Relaxed structures from a DFT study of the etch step (*NH)2(*O)Si(OH) + HF(g) → (*NH)2SiF(OH) + *OH (HF breaking the Si-O back bond, with a neighbouring group of the surface as the proton's relay) on amorphous Si2N2O with 1.7 NH2, 3.4 OH and 3.4 NH per nm²

They can include metastable forms, forms that only their symmetry keeps from distorting, and reference structures, such as a clean host or a free molecule. Many lattices were held, and may come from another functional. Learned potentials proposed many of the starting structures, and made any amorphous part.

A slab (1 F, 25 H, 38 N, 18 O and 35 Si atoms), relaxed in r2SCAN+rVV10 with the first 43 atoms held:
117
Lattice="10.922 0 0 0.0679 10.7905 0 0 0 25" pbc="T T F"
H 0.708 9.594 6
H 10.115 7.177 6.79
N 0.896 10.101 6.853
H 7.609 5.787 6.981
H 4.85 7.588 7.139
H 3.106 3.447 7.18
H 0.412 4.178 7.151
H 6.426 8.573 7.28
H 3.903 5.499 7.486
H 7.761 3.693 7.649
O 9.733 1.228 7.785
H 4.053 0.94 7.923
N 7.094 8.241 7.956
Si 10.594 10.637 7.956
N 2.712 3.195 8.079
Si 4.576 6.609 8.206
Si 7.427 6.565 8.23
Si 10.137 7.73 8.165
N 9.49 9.339 8.226
N 7.232 0.273 8.261
Si 1.631 9.395 8.302
H 3.095 9.39 8.338
N 7.762 3.069 8.437
Si 1.142 3.917 8.402
H 6.286 0.528 8.525
Si 8.35 1.501 8.583
N 0.922 7.84 8.628
Si 3.59 1.934 8.909
Si 7.85 9.495 8.861
N 6.018 6.035 9.082
N 8.939 6.819 9.06
N 0.775 10.541 9.269
N 3.588 7.161 9.469
O 0.424 2.97 9.571
N 1.164 5.246 9.554
Si 1.85 6.815 9.665
O 4.874 2.335 9.835
O 2.588 1.441 10.069
Si 8.107 3.356 10.133
N 8.503 1.684 10.305
N 9.365 4.446 10.44
Si 9.002 6.091 10.548
Si 0.161 4.258 10.594
Si 1.449 0.452 10.612
N 7.636 9.666 10.618
Si 6.163 5.46 10.727
N 6.686 3.824 10.957
Si 3.827 7.163 11.189
Si 7.75 0.551 11.263
Si 5.548 2.576 11.298
O 10.327 6.637 11.278
N 2.103 7.276 11.344
O 2.447 10.043 11.287
N 7.524 6.306 11.383
O 4.798 5.891 11.496
N 0.415 1.063 11.874
N 6.251 1.117 11.999
Si 1.767 8.791 12.064
N 0.106 9.132 12.067
O 4.427 8.327 12.189
O 4.555 3.387 12.256
N 0.433 4.036 12.31
Si 7.958 9.224 12.319
Si 10.409 7.656 12.549
N 8.78 10.743 12.544
Si 10.455 10.647 12.68
Si 0.834 2.442 12.867
Si 8.025 6.402 13.016
N 8.808 7.925 12.977
N 2.454 2.2 13.294
Si 5.941 0.214 13.509
N 6.641 9.347 13.454
Si 3.652 3.392 13.581
Si 3.928 9.016 13.604
N 0.367 6.775 13.675
N 2.286 8.696 13.715
Si 10.825 5.088 13.754
N 9.016 5.185 13.775
N 4.332 10.661 13.85
O 3.135 4.823 14.056
N 6.853 6.454 14.246
O 10.894 2.193 14.256
O 10.718 10.523 14.303
Si 3.238 1.162 14.432
Si 6.53 8.081 14.668
O 6.617 1.03 14.761
N 4.388 2.421 14.809
O 6.778 3.75 14.837
Si 1.333 7.671 14.795
Si 7.728 5.055 14.97
N 4.742 8.134 14.973
Si 0.328 0.936 15.234
N 0.732 4.649 15.15
H 4.293 7.212 15.158
Si 5.994 2.423 15.381
H 10.794 9.189 15.434
N 2.007 0.698 15.52
H 0.427 3.829 15.649
Si 2.505 5.025 15.631
N 2.338 6.755 15.792
H 4.56 8.662 15.828
O 0.438 8.527 15.86
O 7.214 8.5 16.083
F 4.184 5.174 16.209
H 2.194 0.067 16.29
H 9.536 0.928 16.645
N 8.26 5.334 16.561
H 7.626 7.759 16.554
O 10.496 0.993 16.662
H 9.253 5.519 16.664
O 2.282 3.904 16.85
H 2.32 7.063 16.758
N 6.252 2.363 17.068
H 3.116 3.75 17.302
H 7.95 4.693 17.28
H 6.167 1.476 17.542
H 5.82 3.093 17.62

A slab (1 F, 25 H, 38 N, 18 O and 35 Si atoms), relaxed in r2SCAN+rVV10 with the first 43 atoms held:
117
Lattice="10.922 0 0 0.0679 10.7905 0 0 0 25" pbc="T T F"
H 0.708 9.594 6
H 10.115 7.177 6.79
N 0.896 10.101 6.853
H 7.609 5.787 6.981
H 4.85 7.588 7.139
H 3.106 3.447 7.18
H 0.412 4.178 7.151
H 6.426 8.573 7.28
H 3.903 5.499 7.486
H 7.761 3.693 7.649
O 9.733 1.228 7.785
H 4.053 0.94 7.923
N 7.094 8.241 7.956
Si 10.594 10.637 7.956
N 2.712 3.195 8.079
Si 4.576 6.609 8.206
Si 7.427 6.565 8.23
Si 10.137 7.73 8.165
N 9.49 9.339 8.226
N 7.232 0.273 8.261
Si 1.631 9.395 8.302
H 3.095 9.39 8.338
N 7.762 3.069 8.437
Si 1.142 3.917 8.402
H 6.286 0.528 8.525
Si 8.35 1.501 8.583
N 0.922 7.84 8.628
Si 3.59 1.934 8.909
Si 7.85 9.495 8.861
N 6.018 6.035 9.082
N 8.939 6.819 9.06
N 0.775 10.541 9.269
N 3.588 7.161 9.469
O 0.424 2.97 9.571
N 1.164 5.246 9.554
Si 1.85 6.815 9.665
O 4.874 2.335 9.835
O 2.588 1.441 10.069
Si 8.107 3.356 10.133
N 8.503 1.684 10.305
N 9.365 4.446 10.44
Si 9.002 6.091 10.548
Si 0.161 4.258 10.594
Si 1.459 0.44 10.614
N 7.653 9.653 10.613
Si 6.161 5.46 10.725
N 6.687 3.826 10.952
Si 3.831 7.204 11.18
Si 7.768 0.532 11.252
Si 5.579 2.544 11.281
O 10.331 6.623 11.288
N 2.103 7.263 11.346
O 2.441 10.032 11.289
N 7.515 6.313 11.373
O 4.797 5.911 11.512
N 0.448 1.051 11.902
N 6.269 1.091 11.959
Si 1.798 8.775 12.09
N 0.131 9.112 12.107
O 4.383 8.385 12.154
O 4.601 3.31 12.275
N 0.409 4.033 12.332
Si 7.95 9.219 12.334
N 8.799 10.731 12.533
Si 10.406 7.643 12.562
Si 10.465 10.629 12.691
Si 0.843 2.441 12.879
Si 7.976 6.419 13.017
N 8.806 7.915 12.975
N 2.447 2.308 13.377
H 4.069 5.539 13.449
N 6.626 9.346 13.439
Si 5.918 0.196 13.465
Si 3.723 3.408 13.611
Si 10.722 5.081 13.714
N 8.955 5.164 13.73
N 0.346 6.73 13.7
N 2.304 8.646 13.742
Si 3.968 8.993 13.679
N 4.299 10.7 13.78
O 3.429 4.97 13.902
O 10.896 2.171 14.264
N 6.831 6.451 14.264
O 10.697 10.511 14.323
Si 3.25 1.179 14.442
O 6.627 1.035 14.686
Si 6.436 8.1 14.713
Si 1.334 7.644 14.788
N 4.392 2.441 14.867
O 6.744 3.761 14.907
Si 7.703 5.07 14.973
N 4.755 8.19 14.953
Si 0.334 0.909 15.241
N 0.393 4.568 15.236
H 4.266 7.389 15.346
Si 6.015 2.377 15.39
H 10.783 9.171 15.387
N 2.011 0.685 15.516
H 0.053 3.648 15.491
O 0.42 8.512 15.83
N 2.178 6.644 15.905
O 7.325 8.499 16.025
H 2.276 10.734 16.18
Si 1.501 5.158 16.381
H 7.748 7.751 16.466
N 8.261 5.316 16.559
H 9.552 0.921 16.67
O 10.509 1.035 16.672
F 2.613 4.044 16.656
H 9.236 5.559 16.698
H 2.369 7.199 16.738
N 6.321 2.192 17.062
H 7.966 4.654 17.266
H 6.301 1.244 17.413
H 5.819 2.794 17.702
O 0.786 5.366 17.845
H 0.838 4.628 18.457

A slab (1 F, 25 H, 38 N, 18 O and 35 Si atoms), relaxed in r2SCAN+rVV10 with the first 43 atoms held:
117
Lattice="10.922 0 0 0.0679 10.7905 0 0 0 25" pbc="T T F"
H 0.708 9.594 6
H 10.115 7.177 6.79
N 0.896 10.101 6.853
H 7.609 5.787 6.981
H 4.85 7.588 7.139
H 3.106 3.447 7.18
H 0.412 4.178 7.151
H 6.426 8.573 7.28
H 3.903 5.499 7.486
H 7.761 3.693 7.649
O 9.733 1.228 7.785
H 4.053 0.94 7.923
N 7.094 8.241 7.956
Si 10.594 10.637 7.956
N 2.712 3.195 8.079
Si 4.576 6.609 8.206
Si 7.427 6.565 8.23
Si 10.137 7.73 8.165
N 9.49 9.339 8.226
N 7.232 0.273 8.261
Si 1.631 9.395 8.302
H 3.095 9.39 8.338
N 7.762 3.069 8.437
Si 1.142 3.917 8.402
H 6.286 0.528 8.525
Si 8.35 1.501 8.583
N 0.922 7.84 8.628
Si 3.59 1.934 8.909
Si 7.85 9.495 8.861
N 6.018 6.035 9.082
N 8.939 6.819 9.06
N 0.775 10.541 9.269
N 3.588 7.161 9.469
O 0.424 2.97 9.571
N 1.164 5.246 9.554
Si 1.85 6.815 9.665
O 4.874 2.335 9.835
O 2.588 1.441 10.069
Si 8.107 3.356 10.133
N 8.503 1.684 10.305
N 9.365 4.446 10.44
Si 9.002 6.091 10.548
Si 0.161 4.258 10.594
Si 1.458 0.44 10.609
N 7.651 9.659 10.615
Si 6.158 5.463 10.725
N 6.686 3.827 10.954
Si 3.833 7.179 11.189
Si 7.765 0.54 11.259
Si 5.564 2.567 11.292
O 10.332 6.612 11.293
N 2.103 7.258 11.347
O 2.447 10.033 11.274
N 7.517 6.31 11.38
O 4.795 5.892 11.499
N 0.432 1.044 11.885
N 6.267 1.112 11.975
O 4.396 8.372 12.145
Si 1.802 8.779 12.074
N 0.129 9.109 12.077
O 4.589 3.375 12.29
N 0.429 4.019 12.317
Si 7.957 9.214 12.327
N 8.798 10.731 12.538
Si 10.413 7.645 12.557
Si 10.466 10.617 12.682
Si 0.838 2.416 12.869
Si 7.985 6.409 13.019
N 8.81 7.909 12.979
N 2.455 2.23 13.33
N 6.637 9.336 13.43
Si 5.927 0.185 13.465
Si 3.681 3.376 13.602
Si 10.759 5.083 13.689
N 8.997 5.165 13.722
N 0.367 6.749 13.695
N 2.313 8.677 13.723
Si 3.989 8.98 13.662
N 4.312 10.688 13.754
O 3.178 4.82 14.119
O 10.911 2.149 14.267
N 6.846 6.417 14.285
O 10.73 10.474 14.308
Si 3.256 1.135 14.419
O 6.615 1.006 14.71
Si 6.464 8.106 14.719
O 6.819 3.714 14.836
Si 1.373 7.672 14.781
N 4.389 2.43 14.868
Si 7.775 5.026 14.965
N 4.791 8.218 14.951
N 0.584 4.584 15.146
Si 0.345 0.877 15.235
H 5.408 5.743 15.334
Si 6.037 2.379 15.375
N 2.028 0.676 15.518
H 0.33 3.675 15.501
Si 2.228 5.002 15.475
H 4.245 7.549 15.491
H 10.787 9.108 15.503
N 2.336 6.672 15.788
O 0.49 8.479 15.894
O 7.387 8.479 16.011
F 5.175 5.503 16.22
H 2.297 10.76 16.219
H 7.818 7.722 16.43
H 3.395 3.436 16.484
N 8.393 5.282 16.522
H 9.397 5.395 16.6
H 9.564 0.848 16.666
O 10.521 0.956 16.666
O 2.694 4.066 16.713
H 2.205 6.912 16.765
N 6.316 2.272 17.051
H 8.024 4.758 17.302
H 6.204 1.372 17.496
H 5.96 3.004 17.651

A slab (1 F, 25 H, 38 N, 18 O and 35 Si atoms), relaxed in r2SCAN+rVV10 with the first 43 atoms held:
117
Lattice="10.922 0 0 0.0679 10.7905 0 0 0 25" pbc="T T F"
H 0.708 9.594 6
H 10.115 7.177 6.79
N 0.896 10.101 6.853
H 7.609 5.787 6.981
H 4.85 7.588 7.139
H 3.106 3.447 7.18
H 0.412 4.178 7.151
H 6.426 8.573 7.28
H 3.903 5.499 7.486
H 7.761 3.693 7.649
O 9.733 1.228 7.785
H 4.053 0.94 7.923
N 7.094 8.241 7.956
Si 10.594 10.637 7.956
N 2.712 3.195 8.079
Si 4.576 6.609 8.206
Si 7.427 6.565 8.23
Si 10.137 7.73 8.165
N 9.49 9.339 8.226
N 7.232 0.273 8.261
Si 1.631 9.395 8.302
H 3.095 9.39 8.338
N 7.762 3.069 8.437
Si 1.142 3.917 8.402
H 6.286 0.528 8.525
Si 8.35 1.501 8.583
N 0.922 7.84 8.628
Si 3.59 1.934 8.909
Si 7.85 9.495 8.861
N 6.018 6.035 9.082
N 8.939 6.819 9.06
N 0.775 10.541 9.269
N 3.588 7.161 9.469
O 0.424 2.97 9.571
N 1.164 5.246 9.554
Si 1.85 6.815 9.665
O 4.874 2.335 9.835
O 2.588 1.441 10.069
Si 8.107 3.356 10.133
N 8.503 1.684 10.305
N 9.365 4.446 10.44
Si 9.002 6.091 10.548
Si 0.161 4.258 10.594
Si 1.457 0.439 10.609
N 7.654 9.661 10.612
Si 6.161 5.465 10.728
N 6.687 3.828 10.954
Si 3.832 7.176 11.187
Si 7.769 0.541 11.262
Si 5.565 2.569 11.291
O 10.332 6.618 11.291
N 2.102 7.258 11.346
O 2.447 10.033 11.274
N 7.519 6.308 11.391
O 4.795 5.89 11.499
N 0.43 1.042 11.886
N 6.271 1.117 11.983
O 4.399 8.368 12.139
Si 1.804 8.779 12.075
N 0.132 9.112 12.091
O 4.583 3.376 12.279
N 0.436 4.023 12.311
Si 7.961 9.209 12.316
N 8.798 10.727 12.541
Si 10.418 7.643 12.561
Si 10.467 10.62 12.694
Si 0.836 2.421 12.862
Si 7.997 6.405 13.034
N 8.814 7.91 12.982
N 2.453 2.226 13.32
N 6.631 9.328 13.407
Si 5.921 0.174 13.456
Si 3.678 3.371 13.592
Si 10.77 5.078 13.694
N 9.011 5.16 13.719
N 0.374 6.747 13.695
N 2.32 8.671 13.722
Si 3.993 8.968 13.657
N 4.31 10.677 13.747
O 3.185 4.815 14.112
O 10.898 2.16 14.251
N 6.88 6.415 14.327
O 10.715 10.488 14.326
Si 3.25 1.126 14.403
O 6.6 0.96 14.741
Si 6.473 8.1 14.706
N 4.392 2.414 14.846
O 6.834 3.675 14.764
Si 1.384 7.664 14.782
N 4.799 8.201 14.944
Si 7.801 4.976 14.966
N 0.616 4.573 15.129
Si 0.342 0.906 15.232
Si 6.036 2.373 15.349
H 5.473 5.732 15.328
N 2.024 0.666 15.502
Si 2.246 4.996 15.474
H 4.253 7.519 15.469
H 10.816 9.116 15.5
H 0.278 3.749 15.601
N 2.355 6.668 15.784
O 0.516 8.487 15.894
O 7.428 8.479 15.977
H 7.523 9.422 16.142
F 5.159 5.449 16.178
H 2.281 10.716 16.172
H 3.409 3.435 16.495
N 8.427 4.972 16.52
O 10.535 1.036 16.67
H 9.594 1.239 16.672
O 2.711 4.068 16.72
H 9.052 5.701 16.833
H 2.225 6.907 16.762
N 6.312 2.335 17.035
H 7.959 4.502 17.278
H 6.084 1.484 17.531
H 5.971 3.128 17.566

A slab (1 F, 25 H, 38 N, 18 O and 35 Si atoms), relaxed in r2SCAN+rVV10 with the first 43 atoms held:
117
Lattice="10.922 0 0 0.0679 10.7905 0 0 0 25" pbc="T T F"
H 0.708 9.594 6
H 10.115 7.177 6.79
N 0.896 10.101 6.853
H 7.609 5.787 6.981
H 4.85 7.588 7.139
H 3.106 3.447 7.18
H 0.412 4.178 7.151
H 6.426 8.573 7.28
H 3.903 5.499 7.486
H 7.761 3.693 7.649
O 9.733 1.228 7.785
H 4.053 0.94 7.923
N 7.094 8.241 7.956
Si 10.594 10.637 7.956
N 2.712 3.195 8.079
Si 4.576 6.609 8.206
Si 7.427 6.565 8.23
Si 10.137 7.73 8.165
N 9.49 9.339 8.226
N 7.232 0.273 8.261
Si 1.631 9.395 8.302
H 3.095 9.39 8.338
N 7.762 3.069 8.437
Si 1.142 3.917 8.402
H 6.286 0.528 8.525
Si 8.35 1.501 8.583
N 0.922 7.84 8.628
Si 3.59 1.934 8.909
Si 7.85 9.495 8.861
N 6.018 6.035 9.082
N 8.939 6.819 9.06
N 0.775 10.541 9.269
N 3.588 7.161 9.469
O 0.424 2.97 9.571
N 1.164 5.246 9.554
Si 1.85 6.815 9.665
O 4.874 2.335 9.835
O 2.588 1.441 10.069
Si 8.107 3.356 10.133
N 8.503 1.684 10.305
N 9.365 4.446 10.44
Si 9.002 6.091 10.548
Si 0.161 4.258 10.594
Si 1.458 0.44 10.608
N 7.657 9.652 10.612
Si 6.163 5.466 10.73
N 6.687 3.828 10.954
Si 3.832 7.177 11.19
Si 7.765 0.535 11.253
Si 5.566 2.565 11.29
O 10.334 6.617 11.286
N 2.101 7.259 11.347
O 2.449 10.034 11.271
N 7.525 6.311 11.391
O 4.795 5.891 11.499
N 0.433 1.041 11.887
N 6.26 1.099 11.956
Si 1.803 8.782 12.07
N 0.133 9.112 12.092
O 4.387 8.371 12.151
O 4.6 3.36 12.305
N 0.427 4.02 12.316
Si 7.964 9.207 12.32
N 8.796 10.727 12.536
Si 10.426 7.637 12.556
Si 10.464 10.621 12.688
Si 0.841 2.421 12.862
Si 8.006 6.406 13.034
N 8.828 7.913 12.988
N 2.455 2.227 13.33
Si 5.919 0.185 13.449
N 6.637 9.333 13.42
Si 3.687 3.369 13.613
Si 10.75 5.063 13.707
N 0.371 6.728 13.692
N 2.3 8.68 13.723
Si 3.971 8.978 13.667
N 8.986 5.143 13.752
N 4.308 10.681 13.763
O 3.18 4.816 14.114
O 10.893 2.168 14.248
N 6.88 6.459 14.293
O 10.703 10.5 14.327
Si 3.245 1.13 14.425
O 6.612 1.033 14.668
Si 6.416 8.089 14.679
Si 1.368 7.661 14.775
N 4.371 2.416 14.892
O 6.721 3.778 14.894
Si 7.733 5.053 15
N 4.761 8.206 14.959
Si 0.324 0.92 15.239
N 0.608 4.572 15.153
Si 6.028 2.38 15.387
H 4.237 7.453 15.404
H 10.886 9.199 15.403
N 2.005 0.683 15.52
Si 2.247 5.006 15.475
H 0.304 3.715 15.589
N 2.341 6.677 15.782
O 0.454 8.485 15.85
H 8.185 8.452 16.037
O 7.222 8.512 16.079
H 2.268 10.781 16.236
H 3.371 3.397 16.479
N 8.403 5.165 16.541
H 9.34 5.532 16.637
O 10.51 1.046 16.67
H 9.556 1.181 16.681
O 2.803 4.144 16.729
H 2.255 6.93 16.761
N 6.362 2.207 17.039
H 6.646 7.537 17.24
H 7.825 5.389 17.341
H 6.134 1.351 17.521
H 6.342 2.998 17.664
F 6.256 6.857 17.788

A slab (1 F, 25 H, 38 N, 18 O and 35 Si atoms), relaxed in r2SCAN+rVV10 with the first 43 atoms held:
117
Lattice="10.922 0 0 0.0679 10.7905 0 0 0 25" pbc="T T F"
H 0.708 9.594 6
H 10.115 7.177 6.79
N 0.896 10.101 6.853
H 7.609 5.787 6.981
H 4.85 7.588 7.139
H 3.106 3.447 7.18
H 0.412 4.178 7.151
H 6.426 8.573 7.28
H 3.903 5.499 7.486
H 7.761 3.693 7.649
O 9.733 1.228 7.785
H 4.053 0.94 7.923
N 7.094 8.241 7.956
Si 10.594 10.637 7.956
N 2.712 3.195 8.079
Si 4.576 6.609 8.206
Si 7.427 6.565 8.23
Si 10.137 7.73 8.165
N 9.49 9.339 8.226
N 7.232 0.273 8.261
Si 1.631 9.395 8.302
H 3.095 9.39 8.338
N 7.762 3.069 8.437
Si 1.142 3.917 8.402
H 6.286 0.528 8.525
Si 8.35 1.501 8.583
N 0.922 7.84 8.628
Si 3.59 1.934 8.909
Si 7.85 9.495 8.861
N 6.018 6.035 9.082
N 8.939 6.819 9.06
N 0.775 10.541 9.269
N 3.588 7.161 9.469
O 0.424 2.97 9.571
N 1.164 5.246 9.554
Si 1.85 6.815 9.665
O 4.874 2.335 9.835
O 2.588 1.441 10.069
Si 8.107 3.356 10.133
N 8.503 1.684 10.305
N 9.365 4.446 10.44
Si 9.002 6.091 10.548
Si 0.161 4.258 10.594
Si 1.462 0.436 10.611
N 7.66 9.664 10.612
Si 6.163 5.46 10.722
N 6.69 3.826 10.953
Si 3.833 7.161 11.191
Si 7.775 0.541 11.26
Si 5.571 2.56 11.285
O 10.333 6.617 11.291
N 2.099 7.243 11.349
O 2.448 10.023 11.276
N 7.514 6.319 11.377
O 4.799 5.881 11.486
N 0.456 1.035 11.906
N 6.275 1.107 11.968
O 4.388 8.367 12.14
Si 1.806 8.763 12.066
N 0.14 9.1 12.106
O 4.581 3.308 12.276
N 0.394 4.021 12.338
Si 7.957 9.222 12.316
N 8.81 10.732 12.539
Si 10.404 7.635 12.563
Si 10.476 10.614 12.7
Si 0.841 2.43 12.876
Si 7.971 6.429 13.023
N 8.807 7.923 12.97
Si 5.907 0.198 13.447
N 2.444 2.307 13.373
N 6.621 9.358 13.401
Si 3.709 3.44 13.614
Si 10.679 5.057 13.715
N 8.929 5.161 13.718
N 0.323 6.715 13.718
N 2.323 8.632 13.72
Si 3.988 8.983 13.654
O 3.461 5.003 13.848
N 4.294 10.694 13.773
O 10.886 2.138 14.255
N 6.866 6.493 14.31
O 10.719 10.467 14.338
Si 3.248 1.184 14.432
H 3.024 5.382 14.647
O 6.587 0.995 14.721
Si 1.387 7.611 14.735
Si 6.454 8.135 14.696
O 6.755 3.729 14.783
N 4.378 2.455 14.877
N 4.762 8.177 14.947
Si 7.674 5.062 14.976
H 4.396 7.243 15.108
Si 0.342 0.891 15.24
N 0.335 4.526 15.24
Si 6.017 2.396 15.361
N 2.019 0.676 15.512
H 0.061 3.583 15.481
H 10.893 9.138 15.451
N 2.207 6.466 15.757
O 0.54 8.464 15.866
O 7.367 8.575 15.982
H 7.439 9.527 16.101
H 2.298 10.739 16.187
Si 1.065 5.385 16.502
H 2.787 6.933 16.452
N 8.092 5.139 16.605
O 10.519 1.018 16.672
H 9.558 1.084 16.666
H 8.791 5.788 16.945
N 6.396 2.304 17.028
H 8.141 4.266 17.112
H 10.906 7.139 17.224
F 1.827 4.346 17.424
H 6.138 1.454 17.514
O 0.064 6.207 17.492
H 6.128 3.095 17.601

A slab (1 F, 25 H, 38 N, 18 O and 35 Si atoms), relaxed in r2SCAN+rVV10 with the first 43 atoms held:
117
Lattice="10.922 0 0 0.0679 10.7905 0 0 0 25" pbc="T T F"
H 0.708 9.594 6
H 10.115 7.177 6.79
N 0.896 10.101 6.853
H 7.609 5.787 6.981
H 4.85 7.588 7.139
H 3.106 3.447 7.18
H 0.412 4.178 7.151
H 6.426 8.573 7.28
H 3.903 5.499 7.486
H 7.761 3.693 7.649
O 9.733 1.228 7.785
H 4.053 0.94 7.923
N 7.094 8.241 7.956
Si 10.594 10.637 7.956
N 2.712 3.195 8.079
Si 4.576 6.609 8.206
Si 7.427 6.565 8.23
Si 10.137 7.73 8.165
N 9.49 9.339 8.226
N 7.232 0.273 8.261
Si 1.631 9.395 8.302
H 3.095 9.39 8.338
N 7.762 3.069 8.437
Si 1.142 3.917 8.402
H 6.286 0.528 8.525
Si 8.35 1.501 8.583
N 0.922 7.84 8.628
Si 3.59 1.934 8.909
Si 7.85 9.495 8.861
N 6.018 6.035 9.082
N 8.939 6.819 9.06
N 0.775 10.541 9.269
N 3.588 7.161 9.469
O 0.424 2.97 9.571
N 1.164 5.246 9.554
Si 1.85 6.815 9.665
O 4.874 2.335 9.835
O 2.588 1.441 10.069
Si 8.107 3.356 10.133
N 8.503 1.684 10.305
N 9.365 4.446 10.44
Si 9.002 6.091 10.548
Si 0.161 4.258 10.594
Si 1.463 0.435 10.611
N 7.66 9.664 10.61
Si 6.163 5.46 10.722
N 6.69 3.826 10.952
Si 3.833 7.16 11.191
Si 7.775 0.541 11.259
Si 5.572 2.56 11.284
O 10.333 6.617 11.291
N 2.099 7.243 11.349
O 2.449 10.023 11.277
N 7.514 6.32 11.379
O 4.799 5.88 11.486
N 0.456 1.034 11.907
N 6.274 1.107 11.965
O 4.388 8.366 12.141
Si 1.807 8.762 12.067
N 0.141 9.1 12.108
O 4.582 3.306 12.277
N 0.393 4.021 12.339
Si 7.957 9.221 12.312
N 8.81 10.732 12.538
Si 10.404 7.635 12.563
Si 10.475 10.613 12.7
Si 0.842 2.43 12.876
Si 7.97 6.43 13.025
N 8.808 7.924 12.97
Si 5.907 0.199 13.444
N 2.444 2.306 13.373
N 6.622 9.36 13.396
Si 3.71 3.438 13.614
Si 10.678 5.056 13.715
N 8.928 5.161 13.718
N 0.323 6.714 13.718
N 2.325 8.63 13.721
Si 3.99 8.98 13.657
O 3.462 5.001 13.847
N 4.296 10.692 13.777
O 10.885 2.136 14.255
N 6.869 6.497 14.316
O 10.711 10.465 14.342
Si 3.247 1.182 14.433
H 3.022 5.383 14.645
O 6.592 1 14.713
Si 1.389 7.608 14.735
Si 6.459 8.144 14.697
O 6.745 3.736 14.785
N 4.376 2.453 14.879
N 4.765 8.171 14.949
Si 7.675 5.062 14.979
H 4.408 7.23 15.087
Si 0.337 0.89 15.242
N 0.336 4.524 15.239
Si 6.016 2.396 15.36
N 2.014 0.672 15.511
H 0.058 3.582 15.48
H 10.9 9.137 15.451
N 2.21 6.462 15.753
O 0.544 8.461 15.867
H 7.596 9.557 15.949
O 7.373 8.62 15.969
H 2.294 10.733 16.184
H 2.799 6.926 16.443
Si 1.075 5.377 16.499
N 8.11 5.122 16.602
O 10.515 1.022 16.673
H 9.557 1.12 16.669
H 8.835 5.739 16.946
N 6.397 2.293 17.026
H 8.096 4.254 17.121
H 10.915 7.124 17.244
F 1.846 4.336 17.411
H 6.191 1.417 17.489
O 0.078 6.19 17.501
H 6.081 3.052 17.617

A slab (1 F, 25 H, 38 N, 18 O and 35 Si atoms), relaxed in r2SCAN+rVV10 with the first 43 atoms held:
117
Lattice="10.922 0 0 0.0679 10.7905 0 0 0 25" pbc="T T F"
H 0.708 9.594 6
H 10.115 7.177 6.79
N 0.896 10.101 6.853
H 7.609 5.787 6.981
H 4.85 7.588 7.139
H 3.106 3.447 7.18
H 0.412 4.178 7.151
H 6.426 8.573 7.28
H 3.903 5.499 7.486
H 7.761 3.693 7.649
O 9.733 1.228 7.785
H 4.053 0.94 7.923
N 7.094 8.241 7.956
Si 10.594 10.637 7.956
N 2.712 3.195 8.079
Si 4.576 6.609 8.206
Si 7.427 6.565 8.23
Si 10.137 7.73 8.165
N 9.49 9.339 8.226
N 7.232 0.273 8.261
Si 1.631 9.395 8.302
H 3.095 9.39 8.338
N 7.762 3.069 8.437
Si 1.142 3.917 8.402
H 6.286 0.528 8.525
Si 8.35 1.501 8.583
N 0.922 7.84 8.628
Si 3.59 1.934 8.909
Si 7.85 9.495 8.861
N 6.018 6.035 9.082
N 8.939 6.819 9.06
N 0.775 10.541 9.269
N 3.588 7.161 9.469
O 0.424 2.97 9.571
N 1.164 5.246 9.554
Si 1.85 6.815 9.665
O 4.874 2.335 9.835
O 2.588 1.441 10.069
Si 8.107 3.356 10.133
N 8.503 1.684 10.305
N 9.365 4.446 10.44
Si 9.002 6.091 10.548
Si 0.161 4.258 10.594
Si 1.463 0.436 10.611
N 7.659 9.664 10.612
Si 6.162 5.459 10.722
N 6.69 3.826 10.953
Si 3.833 7.161 11.191
Si 7.775 0.541 11.26
Si 5.571 2.559 11.285
O 10.333 6.617 11.291
N 2.099 7.243 11.349
O 2.448 10.023 11.277
N 7.514 6.318 11.376
O 4.798 5.88 11.486
N 0.456 1.035 11.906
N 6.275 1.107 11.967
O 4.388 8.366 12.143
Si 1.806 8.762 12.067
N 0.14 9.1 12.106
O 4.581 3.307 12.277
N 0.392 4.022 12.339
Si 7.957 9.222 12.316
N 8.81 10.732 12.539
Si 10.403 7.636 12.563
Si 10.476 10.614 12.699
Si 0.84 2.431 12.877
Si 7.97 6.428 13.021
N 8.806 7.923 12.969
Si 5.906 0.199 13.447
N 2.443 2.309 13.375
N 6.621 9.359 13.403
Si 3.709 3.441 13.615
Si 10.677 5.057 13.715
N 8.927 5.162 13.72
N 0.321 6.715 13.719
N 2.322 8.631 13.721
Si 3.987 8.984 13.657
O 3.462 5.004 13.849
N 4.292 10.696 13.772
O 10.882 2.137 14.255
N 6.86 6.493 14.303
O 10.719 10.466 14.338
Si 3.247 1.186 14.433
H 3.027 5.382 14.649
O 6.586 0.996 14.72
Si 1.386 7.611 14.736
Si 6.454 8.135 14.694
O 6.759 3.727 14.785
N 4.377 2.456 14.879
Si 7.668 5.066 14.976
N 4.764 8.186 14.953
H 4.395 7.255 15.128
Si 0.34 0.891 15.24
N 0.334 4.525 15.239
Si 6.017 2.396 15.362
H 10.89 9.138 15.45
N 2.017 0.677 15.513
H 0.069 3.579 15.476
N 2.204 6.466 15.76
O 0.538 8.465 15.866
O 7.375 8.556 15.98
H 7.429 9.504 16.136
H 2.295 10.741 16.19
Si 1.061 5.384 16.503
H 2.777 6.935 16.46
N 8.072 5.162 16.608
O 10.516 1.018 16.671
H 9.555 1.083 16.664
H 8.743 5.839 16.948
N 6.396 2.301 17.029
H 8.16 4.292 17.115
H 10.902 7.137 17.224
F 1.823 4.345 17.425
H 6.135 1.453 17.515
O 0.059 6.205 17.491
H 6.135 3.094 17.603
